Relaxed structures from a DFT study of Mg on Ga's site at the I2 stacking fault on (0001) in GaN (P63mc)

They can include metastable forms and reference structures, such as a clean host or a free molecule. Learned potentials proposed many of the starting structures, and made any amorphous part.

A guest at one site (Ga119MgN120, charge -1), relaxed in r2SCAN:
240
Lattice="9.551 -5.5143 0 0 11.0286 0 -1.5918 -0.9191 25.9299" pbc="T T T"
Ga 7.959 -2.757 -0.001
Ga 3.184 0 0.002
Ga 6.368 -0.001 -0.001
Ga 1.593 2.756 0.002
Ga 4.775 2.756 0.002
Ga 7.96 2.757 -0.001
Ga 0 5.514 -0.001
Ga 3.184 5.514 -0.001
Ga 6.368 5.514 -0.001
Ga 1.592 8.27 -0.001
Ga 4.776 8.27 -0.001
Ga 0 11.028 -0.001
N 4.775 -2.759 1.943
N 7.958 -2.757 1.943
N -0.001 -0.001 1.941
N 3.184 0 1.946
N 6.369 -0.001 1.941
N 1.593 2.756 1.946
N 4.775 2.756 1.946
N 7.96 2.757 1.943
N -0.001 5.514 1.943
N 3.184 5.515 1.941
N 6.369 5.514 1.943
N 1.592 8.269 1.943
Ga 6.368 -3.677 2.595
Ga 1.591 -0.92 2.594
Ga 4.777 -0.92 2.594
Ga 7.959 -0.92 2.596
Ga -0.001 1.837 2.594
Ga 3.184 1.837 2.609
Ga 6.368 1.837 2.594
Ga 1.592 4.596 2.594
Ga 4.775 4.596 2.594
Ga 7.959 4.595 2.596
Ga 0 7.352 2.595
Ga 3.184 7.352 2.596
N 6.368 -3.677 4.538
N 1.586 -0.924 4.531
N 4.782 -0.924 4.531
N 7.961 -0.921 4.54
N -0.006 1.834 4.531
N 3.184 1.838 4.549
N 6.374 1.834 4.531
N 1.592 4.602 4.531
N 4.776 4.602 4.531
N 7.958 4.594 4.54
N 0 7.352 4.538
N 3.184 7.354 4.54
Ga 4.777 -2.757 5.191
Ga 7.96 -2.759 5.191
Ga 0.002 0 5.189
Ga 3.184 -0.013 5.202
Ga 6.366 0 5.189
Ga 1.582 2.763 5.202
Ga 4.786 2.763 5.202
Ga 7.959 2.755 5.191
Ga 0.002 5.514 5.191
Ga 3.184 5.512 5.189
Ga 6.366 5.514 5.191
Ga 1.591 8.272 5.191
N 4.782 -2.775 7.137
N 7.942 -2.754 7.137
N 3.184 -0.088 7.108
N 0.002 0 7.136
N 6.366 0 7.136
N 1.516 2.8 7.108
N 4.851 2.8 7.108
N 7.977 2.76 7.137
N -0.012 5.527 7.137
N 3.184 5.512 7.136
N 6.379 5.527 7.137
N 1.586 8.254 7.137
Ga 6.368 -3.677 7.779
Ga 1.606 -0.925 7.767
Ga 4.762 -0.925 7.767
Ga 7.956 -0.917 7.771
Mg 3.184 1.838 7.76
Ga 0.003 1.853 7.767
Ga 6.365 1.853 7.767
Ga 1.58 4.585 7.767
Ga 4.788 4.585 7.767
Ga 7.963 4.597 7.771
Ga 3.184 7.347 7.771
Ga 0 7.352 7.779
N 6.368 -3.677 9.736
N 1.592 -0.923 9.731
N 4.776 -0.923 9.731
N 7.959 -0.919 9.73
N -0.003 1.839 9.731
N 6.371 1.839 9.731
N 1.589 4.596 9.731
N 4.779 4.596 9.731
N 7.96 4.595 9.73
N 0 7.352 9.736
N 3.184 7.351 9.73
N 3.184 1.837 9.807
Ga 4.774 -2.756 10.362
Ga 7.962 -2.758 10.362
Ga 0.004 0.002 10.356
Ga 3.184 0.015 10.365
Ga 6.364 0.002 10.356
Ga 1.606 2.748 10.365
Ga 4.762 2.748 10.365
Ga 7.957 2.757 10.362
Ga 0.001 5.511 10.362
Ga 3.184 5.509 10.356
Ga 6.367 5.511 10.362
Ga 1.594 8.273 10.362
N 4.775 -2.761 12.325
N 7.957 -2.756 12.325
N 0.002 0 12.322
N 3.184 -0.011 12.339
N 6.366 0 12.322
N 1.583 2.762 12.339
N 4.785 2.762 12.339
N 7.962 2.759 12.325
N -0.003 5.514 12.325
N 3.184 5.512 12.322
N 6.371 5.514 12.325
N 1.593 8.268 12.325
Ga 7.962 -4.595 12.955
Ga 3.184 -1.842 12.962
Ga 6.365 -1.837 12.955
Ga 1.595 0.92 12.956
Ga 4.773 0.92 12.956
Ga 7.957 0.92 12.955
Ga -0.002 3.677 12.962
Ga 3.184 3.672 12.956
Ga 6.37 3.677 12.962
Ga 1.592 6.43 12.955
Ga 4.776 6.43 12.955
Ga 0.003 9.191 12.955
N 7.96 -4.595 14.917
N 3.184 -1.843 14.923
N 6.366 -1.838 14.917
N 1.592 0.918 14.921
N 4.776 0.918 14.921
N 7.959 0.919 14.917
N -0.003 3.677 14.923
N 3.184 3.676 14.921
N 6.371 3.677 14.923
N 1.592 6.431 14.917
N 4.776 6.431 14.917
N 0.002 9.19 14.917
Ga 6.368 -3.677 15.552
Ga 1.593 -0.92 15.554
Ga 4.775 -0.92 15.554
Ga 7.957 -0.918 15.555
Ga 0.001 1.838 15.554
Ga 3.184 1.837 15.554
Ga 6.367 1.838 15.555
Ga 1.592 4.594 15.554
Ga 4.776 4.594 15.555
Ga 7.962 4.596 15.555
Ga 3.184 7.349 15.555
Ga 0 7.352 15.552
N 6.368 -3.677 17.509
N 1.592 -0.92 17.511
N 4.776 -0.92 17.511
N 7.958 -0.919 17.511
N 0 1.838 17.511
N 3.184 1.837 17.511
N 6.368 1.838 17.511
N 1.592 4.595 17.511
N 4.776 4.595 17.511
N 7.961 4.595 17.511
N 0 7.352 17.509
N 3.184 7.35 17.511
Ga 7.96 -4.596 18.147
Ga 3.184 -1.839 18.146
Ga 6.367 -1.839 18.147
Ga 1.592 0.918 18.147
Ga 4.776 0.918 18.147
Ga 7.959 0.919 18.147
Ga 0 3.676 18.146
Ga 3.184 3.675 18.147
Ga 6.368 3.676 18.147
Ga 1.592 6.432 18.147
Ga 4.776 6.432 18.147
Ga 0.001 9.19 18.147
N 7.959 -4.596 20.1
N 3.184 -1.839 20.1
N 6.368 -1.839 20.1
N 1.592 0.918 20.1
N 4.776 0.918 20.1
N 7.96 0.918 20.1
N 0 3.675 20.1
N 3.184 3.675 20.1
N 6.368 3.676 20.1
N 1.592 6.433 20.1
N 4.776 6.433 20.1
N 0 9.19 20.1
Ga 6.368 -3.677 20.741
Ga 1.592 -0.92 20.74
Ga 4.776 -0.92 20.74
Ga 7.96 -0.92 20.74
Ga 0 1.837 20.74
Ga 3.184 1.837 20.74
Ga 6.368 1.837 20.74
Ga 1.592 4.594 20.74
Ga 4.776 4.594 20.74
Ga 7.96 4.595 20.74
Ga 0 7.352 20.741
Ga 3.184 7.352 20.74
N 6.368 -3.677 22.69
N 1.592 -0.92 22.69
N 4.776 -0.92 22.69
N 7.96 -0.92 22.69
N 0 1.837 22.69
N 3.184 1.837 22.69
N 6.367 1.837 22.69
N 1.592 4.594 22.69
N 4.776 4.594 22.69
N 7.96 4.595 22.69
N 0 7.352 22.69
N 3.184 7.352 22.69
Ga 7.96 -4.596 23.335
Ga 3.184 -1.839 23.335
Ga 6.368 -1.839 23.334
Ga 1.592 0.918 23.335
Ga 4.776 0.919 23.335
Ga 7.959 0.918 23.334
Ga 0 3.675 23.335
Ga 3.184 3.675 23.335
Ga 6.368 3.675 23.334
Ga 1.592 6.433 23.334
Ga 4.776 6.433 23.334
Ga 0.001 9.19 23.335
N 7.96 -4.596 25.282
N 3.184 -1.839 25.282
N 6.368 -1.839 25.28
N 1.592 0.918 25.282
N 4.776 0.919 25.282
N 7.959 0.918 25.281
N 0 3.675 25.282
N 3.184 3.675 25.282
N 6.367 3.675 25.28
N 1.592 6.433 25.28
N 4.776 6.433 25.281
N 0.001 9.19 25.282

A guest at one site (Ga119MgN120, charge -1), relaxed in r2SCAN:
240
Lattice="9.551 -5.5143 0 0 11.0286 0 -1.5918 -0.9191 25.9299" pbc="T T T"
N 4.775 -2.759 1.954
N 7.957 -2.756 1.954
N 0 0 1.953
N 3.183 -0.01 1.967
N 6.366 0.001 1.953
N 1.582 2.763 1.967
N 4.784 2.763 1.967
N 7.961 2.758 1.954
N -0.002 5.516 1.954
N 3.183 5.514 1.953
N 6.369 5.516 1.954
N 1.591 8.27 1.954
Ga 6.367 -3.676 2.585
Ga 1.592 -0.92 2.587
Ga 4.775 -0.92 2.587
Ga 7.957 -0.918 2.584
Ga -0.001 1.839 2.587
Ga 3.183 1.838 2.571
Ga 6.368 1.839 2.587
Ga 1.59 4.596 2.587
Ga 4.776 4.596 2.587
Ga 7.96 4.596 2.584
Ga 0 7.353 2.585
Ga 3.183 7.351 2.584
N 6.367 -3.676 4.544
N 1.589 -0.92 4.547
N 4.777 -0.92 4.547
N 7.959 -0.919 4.544
N -0.003 1.837 4.547
N 3.183 1.838 4.54
N 6.369 1.837 4.547
N 1.591 4.598 4.547
N 4.775 4.598 4.547
N 7.958 4.595 4.544
N 0 7.353 4.544
N 3.183 7.353 4.544
Ga 4.775 -2.757 5.178
Ga 7.958 -2.757 5.178
Ga -0.001 0 5.179
Ga 3.183 0.002 5.174
Ga 6.368 0 5.179
Ga 1.593 2.757 5.174
Ga 4.774 2.757 5.174
Ga 7.959 2.757 5.178
Ga -0.001 5.515 5.178
Ga 3.183 5.515 5.179
Ga 6.367 5.515 5.178
Ga 1.591 8.271 5.178
N 4.775 -2.758 7.135
N 7.958 -2.757 7.135
N -0.001 0 7.135
N 3.183 0 7.132
N 6.367 0 7.135
N 1.591 2.757 7.132
N 4.775 2.757 7.132
N 7.959 2.758 7.135
N -0.001 5.515 7.135
N 3.183 5.515 7.135
N 6.367 5.515 7.135
N 1.591 8.271 7.135
Ga 6.367 -3.676 7.771
Ga 1.592 -0.919 7.77
Ga 4.775 -0.919 7.77
Ga 7.959 -0.919 7.771
Ga 0 1.839 7.77
Ga 3.183 1.838 7.769
Ga 6.367 1.839 7.77
Ga 1.591 4.595 7.77
Ga 4.775 4.595 7.77
Ga 7.959 4.595 7.771
Ga 0 7.353 7.771
Ga 3.183 7.352 7.771
N 6.367 -3.676 9.725
N 1.592 -0.919 9.724
N 4.775 -0.919 9.724
N 7.959 -0.919 9.725
N 0 1.838 9.724
N 3.183 1.838 9.723
N 6.367 1.838 9.724
N 1.591 4.595 9.724
N 4.775 4.595 9.724
N 7.959 4.595 9.725
N 0 7.352 9.725
N 3.183 7.353 9.725
Ga 4.775 -2.757 10.363
Ga 7.959 -2.757 10.363
Ga 0 0 10.363
Ga 3.183 0 10.363
Ga 6.367 0 10.363
Ga 1.592 2.757 10.363
Ga 4.775 2.757 10.362
Ga 7.959 2.757 10.363
Ga 0 5.514 10.363
Ga 3.183 5.514 10.363
Ga 6.367 5.514 10.363
Ga 1.591 8.272 10.363
N 4.775 -2.757 12.315
N 7.959 -2.757 12.315
N 0 0 12.316
N 3.183 0 12.315
N 6.367 0 12.315
N 1.591 2.757 12.315
N 4.775 2.757 12.315
N 7.959 2.757 12.315
N 0 5.514 12.315
N 3.183 5.514 12.315
N 6.367 5.515 12.315
N 1.591 8.272 12.315
Ga 7.959 -4.595 12.961
Ga 3.183 -1.838 12.961
Ga 6.367 -1.838 12.96
Ga 1.591 0.919 12.961
Ga 4.775 0.919 12.961
Ga 7.959 0.919 12.96
Ga 0 3.676 12.961
Ga 3.183 3.676 12.961
Ga 6.367 3.676 12.96
Ga 1.591 6.434 12.96
Ga 4.775 6.434 12.96
Ga 0 9.191 12.961
N 7.959 -4.595 14.91
N 3.183 -1.838 14.91
N 6.367 -1.838 14.908
N 1.591 0.919 14.909
N 4.775 0.92 14.91
N 7.959 0.919 14.909
N -0.001 3.676 14.91
N 3.183 3.676 14.91
N 6.367 3.676 14.908
N 1.591 6.434 14.908
N 4.775 6.434 14.909
N 0 9.191 14.91
Ga 6.367 -3.676 15.559
Ga 1.591 -0.918 15.562
Ga 4.775 -0.919 15.559
Ga 7.958 -0.919 15.559
Ga 0 1.838 15.562
Ga 3.182 1.838 15.562
Ga 6.367 1.839 15.559
Ga 1.591 4.596 15.559
Ga 4.775 4.595 15.559
Ga 7.958 4.595 15.559
Ga 0 7.352 15.559
Ga 3.183 7.352 15.559
N 6.366 -3.675 17.503
N 1.591 -0.918 17.506
N 4.776 -0.92 17.502
N 7.957 -0.919 17.503
N 0 1.838 17.506
N 3.182 1.838 17.506
N 6.368 1.839 17.503
N 1.591 4.597 17.502
N 4.776 4.596 17.503
N 7.957 4.595 17.502
N 0 7.351 17.503
N 3.183 7.351 17.503
Ga 7.958 -4.596 18.154
Ga 3.184 -1.838 18.154
Ga 6.367 -1.838 18.156
Ga 1.591 0.919 18.169
Ga 4.776 0.918 18.154
Ga 7.959 0.919 18.155
Ga 0 3.677 18.154
Ga 3.183 3.677 18.154
Ga 6.367 3.676 18.156
Ga 1.591 6.433 18.156
Ga 4.775 6.433 18.155
Ga -0.002 9.19 18.154
N 7.952 -4.599 20.091
N 3.19 -1.842 20.091
N 6.369 -1.839 20.1
N 1.591 0.919 20.11
N 4.782 0.916 20.091
N 7.959 0.919 20.098
N -0.001 3.684 20.091
N 3.183 3.684 20.091
N 6.365 3.675 20.101
N 1.591 6.435 20.101
N 4.775 6.434 20.098
N -0.007 9.187 20.091
Ga 4.773 -0.918 20.749
Ga 1.591 4.594 20.749
Ga 7.96 4.596 20.749
Ga 6.367 -3.678 20.751
Ga 1.591 -0.931 20.762
Ga 7.96 -0.918 20.751
Ga -0.011 1.844 20.762
Ga 3.193 1.844 20.762
Ga 6.367 1.837 20.751
Ga 4.773 4.596 20.751
Ga -0.002 7.354 20.751
Ga 3.184 7.354 20.751
N 6.349 -3.672 22.697
N 1.591 -1.006 22.669
N 4.773 -0.918 22.697
N 7.947 -0.905 22.697
N 6.384 1.842 22.697
N -0.076 1.882 22.669
N 3.258 1.882 22.669
N 1.591 4.594 22.697
N 4.787 4.609 22.697
N 7.96 4.597 22.697
N -0.006 7.336 22.697
N 3.189 7.336 22.697
Ga 7.961 -4.58 23.327
Ga 3.169 -1.843 23.327
Ga 6.363 -1.835 23.332
Mg 1.591 0.919 23.323
Ga 4.773 0.934 23.327
Ga 7.959 0.919 23.339
Ga -0.012 3.667 23.327
Ga 3.195 3.667 23.327
Ga 6.371 3.679 23.332
Ga 1.591 6.429 23.332
Ga 4.775 6.434 23.339
Ga 0.013 9.186 23.327
N 7.956 -4.594 25.291
N 3.184 -1.841 25.291
N 6.366 -1.838 25.291
N 4.778 0.921 25.291
N 7.959 0.919 25.295
N -0.003 3.678 25.291
N 3.186 3.679 25.291
N 6.367 3.677 25.291
N 1.591 6.433 25.291
N 4.775 6.434 25.295
N -0.001 9.187 25.291
N 1.591 0.919 25.371
Ga 3.182 -3.674 25.924
Ga 6.369 -3.676 25.924
Ga -1.589 -0.917 25.919
Ga 1.591 -0.904 25.926
Ga 4.771 -0.917 25.919
Ga 0.012 1.831 25.926
Ga 3.171 1.831 25.926
Ga 6.365 1.838 25.924
Ga -1.591 4.594 25.924
Ga 1.591 4.591 25.919
Ga 4.774 4.594 25.924
Ga 0 7.355 25.924

A guest at one site (Ga119MgN120, charge -1), relaxed in r2SCAN:
240
Lattice="9.551 -5.5143 0 0 11.0286 0 -1.5918 -0.9191 25.9299" pbc="T T T"
Ga 6.368 0 0.001
Ga 3.184 5.514 0.001
N 4.776 -2.757 1.953
N 7.959 -2.754 1.954
N 0 0 2.033
N 3.187 -0.001 1.954
N 6.368 0 1.958
N 1.592 2.761 1.954
N 4.775 2.757 1.953
N 7.957 2.755 1.954
N 0 5.515 1.953
N 3.184 5.514 1.958
N 6.364 5.513 1.954
N 1.595 8.269 1.954
Ga 6.371 -3.678 2.581
Ga 1.579 -0.912 2.589
Ga 4.773 -0.919 2.586
Ga 7.96 -0.921 2.586
Ga 0 1.824 2.589
Ga 3.18 1.836 2.581
Ga 6.369 1.84 2.586
Ga 1.591 4.593 2.586
Ga 4.778 4.596 2.586
Ga 7.972 4.603 2.589
Ga 0 7.357 2.581
Ga 3.182 7.354 2.586
N 6.368 -3.676 4.545
N 4.778 -0.92 4.546
N 7.959 -0.917 4.546
N 3.183 1.838 4.545
N 6.366 1.837 4.546
N 1.592 4.597 4.546
N 4.774 4.594 4.546
N 0 7.353 4.545
N 3.186 7.351 4.546
N 1.601 -0.924 4.559
N 0 1.849 4.559
N 7.95 4.59 4.559
Ga 4.777 -2.758 5.176
Ga 7.96 -2.756 5.179
Ga 0 0 5.163
Ga 3.185 -0.001 5.179
Ga 6.368 0 5.177
Ga 1.592 2.759 5.179
Ga 4.774 2.756 5.176
Ga 7.958 2.757 5.179
Ga 0 5.516 5.176
Ga 3.184 5.514 5.177
Ga 6.367 5.514 5.179
Ga 1.593 8.271 5.179
N 4.775 -2.757 7.136
N 7.957 -2.756 7.139
N 0 0 7.132
N 3.186 0.001 7.139
N 6.368 0 7.136
N 1.594 2.758 7.139
N 4.776 2.757 7.136
N 7.959 2.755 7.139
N 0 5.514 7.136
N 3.184 5.514 7.136
N 6.365 5.516 7.139
N 1.592 8.269 7.139
Ga 6.367 -3.676 7.771
Ga 1.591 -0.918 7.766
Ga 4.776 -0.919 7.77
Ga 7.959 -0.919 7.77
Ga 0 1.837 7.766
Ga 3.185 1.839 7.771
Ga 6.367 1.838 7.77
Ga 1.592 4.596 7.77
Ga 4.775 4.595 7.77
Ga 7.961 4.596 7.766
Ga 0 7.352 7.771
Ga 3.184 7.352 7.77
N 6.367 -3.676 9.727
N 1.592 -0.919 9.724
N 4.776 -0.919 9.727
N 7.96 -0.918 9.727
N 0 1.838 9.724
N 3.184 1.838 9.727
N 6.367 1.838 9.727
N 1.592 4.596 9.727
N 4.775 4.595 9.727
N 7.959 4.595 9.724
N 0 7.352 9.727
N 3.184 7.352 9.727
Ga 4.776 -2.757 10.362
Ga 7.96 -2.757 10.36
Ga 0 0 10.359
Ga 3.184 0 10.36
Ga 6.368 0 10.362
Ga 1.592 2.757 10.36
Ga 4.776 2.757 10.362
Ga 7.959 2.758 10.36
Ga 0 5.515 10.362
Ga 3.184 5.514 10.362
Ga 6.368 5.514 10.36
Ga 1.592 8.272 10.36
N 4.776 -2.757 12.317
N 7.96 -2.757 12.316
N 0 0 12.316
N 3.184 0 12.316
N 6.368 0 12.317
N 1.592 2.757 12.316
N 4.776 2.757 12.317
N 7.959 2.757 12.316
N 0 5.514 12.317
N 3.184 5.515 12.317
N 6.368 5.514 12.316
N 1.592 8.272 12.316
Ga 7.96 -4.595 12.958
Ga 3.184 -1.838 12.958
Ga 6.368 -1.838 12.958
Ga 1.592 0.919 12.958
Ga 4.776 0.919 12.958
Ga 7.959 0.92 12.958
Ga 0 3.676 12.958
Ga 3.184 3.676 12.958
Ga 6.368 3.676 12.958
Ga 1.592 6.434 12.958
Ga 4.776 6.433 12.958
Ga 0 9.191 12.958
N 7.959 -4.595 14.91
N 3.184 -1.838 14.91
N 6.368 -1.838 14.91
N 1.592 0.919 14.91
N 4.776 0.919 14.91
N 7.959 0.919 14.91
N 0 3.676 14.91
N 3.184 3.676 14.91
N 6.368 3.676 14.91
N 1.592 6.434 14.91
N 4.776 6.433 14.91
N 0 9.191 14.91
Ga 6.368 -3.676 15.557
Ga 1.592 -0.919 15.557
Ga 4.776 -0.919 15.557
Ga 7.959 -0.919 15.556
Ga 0 1.838 15.557
Ga 3.184 1.838 15.556
Ga 6.367 1.838 15.557
Ga 1.592 4.595 15.557
Ga 4.776 4.595 15.557
Ga 7.959 4.595 15.557
Ga 0 7.353 15.557
Ga 3.184 7.353 15.556
N 6.368 -3.676 17.504
N 1.592 -0.919 17.504
N 4.776 -0.919 17.503
N 7.959 -0.919 17.503
N 0 1.838 17.504
N 3.184 1.838 17.503
N 6.367 1.839 17.504
N 1.592 4.595 17.503
N 4.776 4.595 17.504
N 7.959 4.595 17.504
N 0 7.353 17.504
N 3.184 7.353 17.503
Ga 7.959 -4.596 18.154
Ga 3.184 -1.838 18.151
Ga 6.368 -1.838 18.151
Ga 1.592 0.919 18.151
Ga 4.775 0.919 18.151
Ga 7.959 0.919 18.151
Ga 0 3.677 18.151
Ga 3.184 3.676 18.151
Ga 6.368 3.677 18.154
Ga 1.592 6.433 18.151
Ga 4.775 6.434 18.151
Ga -0.001 9.191 18.154
N 7.959 -4.596 20.098
N 3.185 -1.839 20.095
N 6.368 -1.837 20.095
N 1.593 0.92 20.094
N 4.774 0.919 20.095
N 7.959 0.918 20.094
N 0 3.678 20.095
N 3.183 3.675 20.095
N 6.368 3.677 20.098
N 1.593 6.433 20.095
N 4.774 6.434 20.094
N -0.001 9.191 20.098
Ga 6.366 -3.676 20.746
Ga 1.593 -0.918 20.746
Ga 4.776 -0.919 20.747
Ga 7.959 -0.919 20.748
Ga 0.001 1.838 20.746
Ga 3.184 1.838 20.748
Ga 6.368 1.837 20.746
Ga 1.592 4.595 20.747
Ga 4.775 4.596 20.746
Ga 0 7.351 20.746
Ga 3.184 7.352 20.748
Ga 7.959 4.595 20.761
N 6.361 -3.672 22.684
N 1.598 -0.915 22.683
N 4.776 -0.919 22.69
N 7.959 -0.921 22.693
N 0.006 1.842 22.683
N 3.185 1.839 22.693
N 6.367 1.831 22.683
N 1.592 4.595 22.69
N 4.769 4.599 22.683
N 7.959 4.595 22.702
N 0 7.345 22.683
N 3.182 7.353 22.693
Ga 3.183 -1.836 23.343
Ga 6.366 -1.839 23.343
Ga 1.59 0.918 23.341
Ga 4.777 0.919 23.343
Ga 7.959 0.921 23.341
Ga 0.001 3.675 23.343
Ga 3.184 3.678 23.343
Ga 1.59 6.433 23.343
Ga 4.777 6.433 23.341
Ga 7.959 -4.583 23.354
Ga 6.357 3.67 23.354
Ga 0.01 9.185 23.354
N 7.959 -4.508 25.261
N 3.201 -1.841 25.289
N 6.362 -1.821 25.289
N 1.59 0.918 25.289
N 4.764 0.906 25.289
N 7.959 0.921 25.289
N 6.292 3.633 25.261
N 0.006 3.693 25.289
N 3.166 3.673 25.289
N 1.604 6.42 25.289
N 4.777 6.433 25.289
N 0.076 9.147 25.261
Ga 3.188 -3.678 25.924
Ga 6.381 -3.671 25.919
Mg -1.592 -0.919 25.915
Ga 1.59 -0.934 25.92
Ga -0.014 1.844 25.92
Ga 3.18 1.836 25.924
Ga 6.356 1.848 25.92
Ga -1.592 4.6 25.924
Ga 4.778 4.581 25.92
Ga 0.012 7.362 25.92
